Relaxed crystal structures

VO(PO4) (Cc), relaxed in r2SCAN:
{"group": "Cc", "cell": {"a": 5.187, "b": 9.282, "c": 8.904, "beta": 95.82}, "sites": [["V", "4a", 0.078, 0.8553, 0.85], ["P", "4a", -0.0258, 0.8424, 0.191], ["O", "4a", -0.0876, 0.8217, 0.0172], ["O", "4a", -0.0447, 0.009, 0.2169], ["O", "4a", 0.2145, 0.7719, 0.2547], ["O", "4a", 0.3232, -0.0656, -0.0737], ["O", "4a", 0.2218, 0.7109, 0.7549]]}

VO(PO4) (Ama2), relaxed in r2SCAN:
{"group": "Ama2", "cell": {"a": 8.619, "b": 7.109, "c": 7.139}, "sites": [["V", "4b", 0.25, 0.2067, 0.29], ["P", "4a", 0, 0, -0.0036], ["O", "4b", 0.25, 0.0505, 0.4432], ["O", "8c", 0.1002, 0.1278, 0.1179], ["O", "8c", 0.1018, 0.879, 0.8703]]}

VO(PO4) (C2/c), relaxed in r2SCAN:
{"group": "C2/c", "cell": {"a": 6.425, "b": 8.142, "c": 6.31, "beta": 111.26}, "sites": [["P", "4b", 0, 0.5, 0], ["V", "4e", 0, 0.1635, 0.25], ["O", "4e", 0, 0.5588, 0.25], ["O", "8f", 0.0724, 0.3017, 0.0883], ["O", "8f", 0.2217, 0.0464, 0.4176]]}

VO(PO4) (P63/m), relaxed in r2SCAN:
{"group": "P6_3/m", "cell": {"a": 5.564, "c": 6.909}, "sites": [["P", "2c", "1/3", "2/3", 0.25], ["V", "2d", "2/3", "1/3", 0.25], ["O", "6h", 0.5837, 0.6094, 0.25], ["O", "4f", "1/3", "2/3", 0.0054]]}

VO(PO4) (Cmcm), relaxed in r2SCAN:
{"group": "Cmcm", "cell": {"a": 6.146, "b": 11.41, "c": 5.141}, "sites": [["V", "4c", 0, 0.1061, 0.25], ["P", "4c", 0, 0.3038, 0.75], ["O", "4a", 0, 0, 0], ["O", "8f", 0, 0.2301, 0.5052], ["O", "8g", 0.3018, 0.1132, 0.25]]}

VO(PO4) (Cmcm), relaxed in r2SCANh:
{"group": "Cmcm", "cell": {"a": 6.118, "b": 11.368, "c": 5.122}, "sites": [["V", "4c", 0, 0.1059, 0.25], ["P", "4c", 0, 0.3035, 0.75], ["O", "4a", 0, 0, 0], ["O", "8f", 0, 0.2299, 0.505], ["O", "8g", 0.3014, 0.1134, 0.25]]}

VO(PO4) (Pmmn), no spin, relaxed in r2SCAN:
{"group": "Pmmn", "origin": 2, "cell": {"a": 6.177, "b": 5.051, "c": 11.128}, "sites": [["V", "2a", 0.25, 0.25, 0.1478], ["V", "2a", 0.25, 0.25, 0.5566], ["P", "2b", 0.25, 0.75, 0.9434], ["P", "2b", 0.25, 0.75, 0.3506], ["O", "4e", 0.25, 0.5018, 0.02], ["O", "4f", 0.5535, 0.25, 0.1413], ["O", "4e", 0.25, 0.5092, 0.2544], ["O", "4e", 0.25, 0.5211, 0.4682], ["O", "4f", 0.4764, 0.25, 0.6464]]}

VO(PO4) (P21/m), relaxed in r2SCAN:
{"group": "P2_1/m", "cell": {"a": 4.96, "b": 6.178, "c": 10.95, "beta": 89.96}, "sites": [["V", "2e", 0.2615, 0.25, 0.1476], ["V", "2e", 0.275, 0.25, 0.5571], ["P", "2e", 0.7758, 0.25, 0.9431], ["P", "2e", 0.7598, 0.25, 0.3509], ["O", "2e", 0.568, 0.25, 0.0451], ["O", "2e", 0.0601, 0.25, 0.996], ["O", "4f", 0.2634, 0.5536, 0.141], ["O", "2e", 0.4746, 0.25, 0.2766], ["O", "2e", 0.9562, 0.25, 0.2326], ["O", "2e", 0.5855, 0.25, 0.4892], ["O", "2e", 0.0431, 0.25, 0.4461], ["O", "4f", 0.2368, 0.4761, 0.6467]]}

VO(PO4) (P21/m), no spin, relaxed in r2SCAN:
{"group": "P2_1/m", "cell": {"a": 8.564, "b": 5.069, "c": 8.524, "beta": 91.38}, "sites": [["V", "2e", 0.23, 0.25, 0.9529], ["V", "2e", 0.1626, 0.75, 0.4034], ["P", "2e", 0.9541, 0.25, 0.232], ["P", "2e", 0.4087, 0.75, 0.1587], ["O", "2e", 0.0719, 0.25, 0.0856], ["O", "4f", 0.1537, 0.5106, 0.8381], ["O", "4f", 0.3419, 0.5017, 0.087], ["O", "2e", 0.4144, 0.25, 0.8276], ["O", "4f", 0.0731, 0.4802, 0.3309], ["O", "2e", 0.8398, 0.25, 0.3972], ["O", "2e", 0.357, 0.75, 0.3387]]}

VO(PO4) (P-1), relaxed in r2SCAN:
{"group": "P-1", "cell": {"a": 8.392, "b": 4.955, "c": 8.493, "alpha": 90.54, "beta": 92.49, "gamma": 89.57}, "sites": [["V", "2i", 0.2282, 0.2588, 0.9576], ["V", "2i", 0.8341, 0.2814, 0.5968], ["P", "2i", 0.0481, 0.7624, 0.7661], ["P", "2i", 0.4062, 0.7761, 0.1599], ["O", "2i", 0.07, 0.2195, 0.0862], ["O", "2i", 0.1273, 0.4753, 0.8226], ["O", "2i", 0.1831, 0.9556, 0.8517], ["O", "2i", 0.294, 0.5757, 0.0788], ["O", "2i", 0.3735, 0.0631, 0.1066], ["O", "2i", 0.4197, 0.3053, 0.8402], ["O", "2i", 0.9032, 0.5924, 0.6514], ["O", "2i", 0.9524, 0.0515, 0.6843], ["O", "2i", 0.1634, 0.7557, 0.602], ["O", "2i", 0.363, 0.7671, 0.3423]]}

VO(PO4) (Pmmn), no spin, relaxed in r2SCAN:
{"group": "Pmmn", "origin": 2, "cell": {"a": 6.179, "b": 5.299, "c": 11.667}, "sites": [["V", "2a", 0.25, 0.25, 0.1365], ["V", "2b", 0.25, 0.75, 0.5454], ["P", "2b", 0.25, 0.75, 0.9546], ["P", "2a", 0.25, 0.25, 0.362], ["O", "4e", 0.25, 0.5162, 0.0307], ["O", "4f", 0.5534, 0.25, 0.1246], ["O", "4e", 0.25, 0.4621, 0.2587], ["O", "4e", 0.25, 0.4796, 0.4659], ["O", "4f", 0.5272, 0.25, 0.3683]]}

VO(PO4) (Pmmn), relaxed in r2SCAN:
{"group": "Pmmn", "origin": 2, "cell": {"a": 6.179, "b": 5.299, "c": 11.666}, "sites": [["V", "2a", 0.25, 0.25, 0.1365], ["V", "2b", 0.25, 0.75, 0.5455], ["P", "2b", 0.25, 0.75, 0.9545], ["P", "2a", 0.25, 0.25, 0.362], ["O", "4e", 0.25, 0.5161, 0.0306], ["O", "4f", 0.5534, 0.25, 0.1246], ["O", "4e", 0.25, 0.4621, 0.2587], ["O", "4e", 0.25, 0.4796, 0.466], ["O", "4f", 0.5272, 0.25, 0.3682]]}

VO(PO4) (P3m1), no spin, relaxed in r2SCAN:
{"group": "P3m1", "cell": {"a": 5.218, "c": 8.648}, "sites": [["V", "1a", 0, 0, 0], ["P", "1a", 0, 0, 0.2648], ["V", "1b", "1/3", "2/3", 0.4401], ["P", "1b", "1/3", "2/3", 0.8255], ["O", "1b", "1/3", "2/3", 0.6434], ["O", "3d", 0.8533, 0.1467, 0.1466], ["O", "3d", 0.1542, 0.8458, 0.3825], ["O", "3d", 0.1727, 0.8273, 0.874]]}

VO(PO4) (C2/m), relaxed in r2SCAN:
{"group": "I2/m", "cell": {"a": 12.315, "b": 5.296, "c": 12.307, "beta": 89.85}, "sites": [["V", "4i", 0.1327, 0, 0.1082], ["V", "4i", 0.876, 0.5, 0.278], ["P", "4i", 0.858, 0, 0.1037], ["P", "4i", 0.1289, 0.5, 0.2808], ["O", "4i", 0.9928, 0, 0.1132], ["O", "8j", 0.1464, 0.2137, 0.9912], ["O", "8j", 0.1385, 0.2664, 0.2099], ["O", "4i", 0.2952, 0, 0.124], ["O", "8j", 0.8598, 0.2325, 0.2053], ["O", "4i", 0.7173, 0, 0.1202], ["O", "4i", 0.0098, 0.5, 0.3319]]}
